Relaxed point defects in MgGeSb2 (I-42d)

Each is one defect in a periodic cell, named by the atoms that it adds and removes. Nearby atoms may have rearranged, and its site needn't be the most stable one. Unless it was free, the lattice is the bulk crystal's, which may come from another functional.

V in place of one Ge atom (Ge11Mg12Sb24V, charge +1), relaxed in r2SCAN+rVV10:
48
Lattice="-9.6144 3.2048 -6.0446 -3.2048 9.6144 6.0446 3.2048 9.6144 -6.0446" pbc="T T T"
Mg -6.461 15.954 -8.962
Mg -6.411 9.72 -8.913
Sb -8.013 7.881 -7.51
Sb -8.135 14.177 -7.507
Sb -4.757 11.535 -7.432
Ge -6.439 6.353 -6.052
Mg -3.267 9.552 -6.073
V -6.485 12.827 -6.069
Mg -3.114 16 -5.956
Ge -6.419 19.25 -6.027
Sb -5.142 14.491 -4.66
Sb -7.659 11.093 -4.627
Sb -1.547 11.244 -4.627
Sb -7.917 4.79 -4.504
Sb -4.947 7.937 -4.534
Sb 1.46 8.03 -4.507
Sb -7.942 17.727 -4.48
Mg -9.527 12.743 -3.198
Mg -3.301 12.877 -3.16
Ge -6.344 3.241 -3.064
Ge -0.129 9.61 -3.08
Mg -3.157 6.382 -3.039
Ge -6.471 16.1 -2.993
Ge -6.388 9.462 -2.93
Sb -11.148 11.094 -1.569
Sb -4.8 11.076 -1.552
Sb -8.038 14.52 -1.551
Sb -1.653 14.559 -1.587
Sb -1.556 1.72 -1.512
Sb -4.768 4.685 -1.495
Sb -1.631 8.135 -1.485
Sb -4.791 17.486 -1.488
Sb -8.036 8.068 -1.404
Ge -3.168 3.188 -0.024
Mg -0.046 6.403 0.048
Ge -3.197 9.653 -0.008
Mg -12.79 12.774 -0.018
Mg -6.393 12.828 -0.036
Mg -0.009 12.914 -0.023
Ge -3.187 16.004 0.019
Sb -4.635 8.058 1.548
Sb -8.115 11.223 1.499
Sb -1.685 11.236 1.488
Sb -4.642 14.379 1.513
Sb -1.73 4.767 1.561
Ge -3.186 6.411 3.017
Mg -6.408 9.633 3.042
Ge -3.154 12.805 3.028

V in place of one Ge atom (Ge11Mg12Sb24V, charge -1, atomic moments summing to 1.8 μB), relaxed in r2SCAN+rVV10:
48
Lattice="-9.6144 3.2048 -6.0446 -3.2048 9.6144 6.0446 3.2048 9.6144 -6.0446" pbc="T T T"
Mg -6.395 12.785 -12.052
Mg -6.403 9.694 -8.983
Mg -6.451 15.966 -8.968
Sb -4.74 11.426 -7.552
Sb -8.031 7.893 -7.532
Sb -8.108 14.234 -7.519
Mg -3.3 9.592 -6.053
V -6.437 12.8 -6.076
Ge -6.451 6.381 -6.042
Ge -6.389 19.219 -6.023
Mg -3.136 15.969 -5.941
Sb -7.801 11.131 -4.552
Sb -1.558 11.241 -4.595
Sb -5.072 14.489 -4.59
Sb -7.884 4.782 -4.481
Sb -4.969 7.964 -4.51
Sb 1.428 8.036 -4.495
Sb -7.918 17.69 -4.495
Ge -6.326 3.17 -3.066
Ge -0.093 9.673 -3.053
Mg -9.573 12.749 -3.108
Mg -3.282 12.908 -3.133
Mg -3.183 6.392 -3.04
Ge -6.454 9.524 -2.975
Ge -6.425 16.087 -3.003
Mg -3.202 19.224 -3.013
Sb -4.779 11.052 -1.584
Sb -8.047 14.569 -1.552
Sb -1.568 1.71 -1.505
Sb -4.771 4.67 -1.512
Sb -1.611 8.137 -1.517
Sb -11.181 11.08 -1.497
Sb -1.639 14.561 -1.546
Sb -4.825 17.527 -1.465
Sb -7.998 8.059 -1.411
Mg -6.372 12.835 -0.117
Ge -3.193 3.178 -0.014
Mg -0.032 6.42 0.05
Ge -3.191 9.633 -0.019
Mg 0.012 12.89 -0.033
Ge -3.204 16.035 0.002
Sb -8.055 11.226 1.446
Sb -1.72 4.765 1.536
Sb -4.626 8.03 1.54
Sb -1.692 11.231 1.489
Sb -4.668 14.394 1.49
Ge -3.172 6.395 3.03
Ge -3.181 12.805 3.01

V in place of one Ge atom (Ge11Mg12Sb24V, charge -3, atomic moments summing to 2.8 μB), relaxed in r2SCAN+rVV10:
48
Lattice="-9.6144 3.2048 -6.0446 -3.2048 9.6144 6.0446 3.2048 9.6144 -6.0446" pbc="T T T"
Mg -6.387 12.789 -12.018
Mg -6.39 9.725 -8.986
Mg -6.468 16.031 -9.047
Sb -8.016 14.263 -7.588
Sb -8.007 7.903 -7.539
Sb -4.816 11.456 -7.516
Ge -6.42 6.376 -6.066
Mg -3.315 9.637 -6.094
Mg -9.513 16.036 -6.075
V -6.502 12.82 -5.999
Ge -6.375 19.199 -6.016
Mg -3.125 15.936 -5.886
Sb -7.886 11.083 -4.576
Sb -1.599 11.276 -4.608
Sb -7.866 4.809 -4.486
Sb -4.952 7.979 -4.542
Sb 1.415 8.056 -4.468
Sb -5.01 14.433 -4.534
Sb -7.916 17.695 -4.471
Mg -3.186 6.391 -3.085
Ge -0.105 9.734 -3.054
Mg -9.572 12.733 -3.115
Ge -6.362 3.149 -3.038
Ge -6.509 9.482 -2.989
Mg -3.279 12.891 -3.044
Ge 0.01 16.013 -2.987
Ge -6.367 16.09 -3.018
Mg -3.223 19.249 -2.99
Sb -1.633 8.134 -1.57
Sb -4.802 10.999 -1.596
Sb -8.023 14.564 -1.59
Sb -1.561 1.719 -1.493
Sb -4.771 4.697 -1.538
Sb -11.175 11.081 -1.473
Sb -1.593 14.512 -1.486
Sb -8.007 7.983 -1.376
Sb -4.802 17.525 -1.427
Mg -6.362 12.819 -0.153
Ge -3.219 3.201 -0.022
Mg -0.063 6.427 -0.022
Ge -3.198 9.605 -0.017
Ge -3.165 16.027 0.014
Sb -8.053 11.245 1.443
Sb -1.754 4.824 1.49
Sb -1.681 11.223 1.479
Sb -4.657 14.373 1.47
Sb -4.655 8.041 1.58
Ge -3.159 12.8 3.003

V in place of one Ge atom (Ge11Mg12Sb24V, charge -2, atomic moments summing to 2.4 μB), relaxed in r2SCAN+rVV10:
48
Lattice="-9.6144 3.2048 -6.0446 -3.2048 9.6144 6.0446 3.2048 9.6144 -6.0446" pbc="T T T"
Mg -6.401 12.789 -12.018
Mg -6.388 9.703 -9.024
Mg -6.466 15.98 -9.005
Sb -8.023 7.903 -7.566
Sb -4.832 11.46 -7.547
Sb -8.002 14.21 -7.507
Ge -6.453 6.38 -6.066
Mg -3.348 9.646 -6.075
Ge -0.007 12.792 -6.06
Mg -9.54 16.059 -6.117
V -6.451 12.774 -5.931
Mg -3.086 15.987 -5.93
Sb -1.572 11.241 -4.593
Sb -5.009 14.54 -4.588
Sb -7.87 4.794 -4.481
Sb -4.964 7.959 -4.534
Sb 1.406 8.049 -4.478
Sb -7.889 11.047 -4.529
Sb -7.901 17.684 -4.511
Mg -9.588 12.736 -3.1
Mg -3.281 12.915 -3.135
Ge -6.347 3.144 -3.048
Mg -3.184 6.396 -3.046
Ge -6.472 9.484 -2.982
Ge -0.078 9.72 -3.02
Ge -6.399 16.099 -3.01
Mg -3.218 19.23 -2.989
Sb -4.786 11.035 -1.607
Sb -8.04 14.57 -1.574
Sb -1.563 1.712 -1.496
Sb -4.767 4.672 -1.525
Sb -1.62 8.147 -1.528
Sb -11.187 11.076 -1.466
Sb -1.626 14.547 -1.531
Sb -7.99 8.012 -1.405
Sb -4.845 17.544 -1.43
Mg -6.367 12.83 -0.136
Mg -0.068 6.392 0.01
Ge -9.561 9.595 0.017
Ge -3.192 9.637 -0.023
Ge -3.199 16.041 0.002
Sb -8.037 11.232 1.442
Sb -1.744 4.777 1.517
Sb -1.676 11.238 1.467
Sb -4.669 14.39 1.482
Sb -4.625 8.057 1.565
Ge -3.177 6.399 3.039
Ge -3.177 12.798 2.996

V in place of one Ge atom (Ge11Mg12Sb24V, atomic moments summing to 1.2 μB), relaxed in r2SCAN+rVV10:
48
Lattice="-9.6144 3.2048 -6.0446 -3.2048 9.6144 6.0446 3.2048 9.6144 -6.0446" pbc="T T T"
Mg -6.418 9.701 -8.951
Mg -6.452 15.969 -8.953
Sb -8.03 7.889 -7.52
Sb -4.743 11.483 -7.524
Sb -8.11 14.197 -7.503
Mg -3.298 9.568 -6.064
V -6.455 12.781 -6.068
Ge -6.453 6.374 -6.041
Ge -6.395 19.234 -6.018
Mg -9.593 22.394 -6.029
Mg -3.121 15.972 -5.935
Sb -7.744 11.111 -4.556
Sb -1.545 11.238 -4.625
Sb -5.133 14.492 -4.631
Sb -7.902 4.79 -4.488
Sb -4.954 7.943 -4.519
Sb 1.439 8.036 -4.501
Sb -7.929 17.713 -4.486
Mg -3.286 12.893 -3.169
Ge -6.326 3.208 -3.068
Ge -0.099 9.657 -3.066
Mg -9.564 12.747 -3.137
Mg -3.166 6.382 -3.037
Ge -6.421 9.486 -2.955
Ge -6.457 16.089 -2.993
Mg -3.202 19.235 -3.009
Sb -4.782 11.065 -1.586
Sb -1.656 14.568 -1.571
Sb -1.56 1.711 -1.508
Sb -4.765 4.683 -1.502
Sb -1.62 8.143 -1.515
Sb -11.169 11.083 -1.518
Sb -8.052 14.548 -1.541
Sb -4.814 17.512 -1.477
Sb -8.005 8.057 -1.392
Mg -6.375 12.829 -0.088
Ge -3.176 3.186 -0.023
Mg -0.05 6.422 0.045
Ge -3.192 9.645 -0.023
Mg 0.008 12.912 -0.036
Ge -3.207 16.024 0.014
Sb -4.626 8.046 1.541
Sb -8.071 11.231 1.465
Sb -1.683 11.233 1.476
Sb -4.654 14.381 1.504
Sb -1.724 4.767 1.552
Ge -3.178 6.407 3.027
Ge -3.162 12.796 3.017
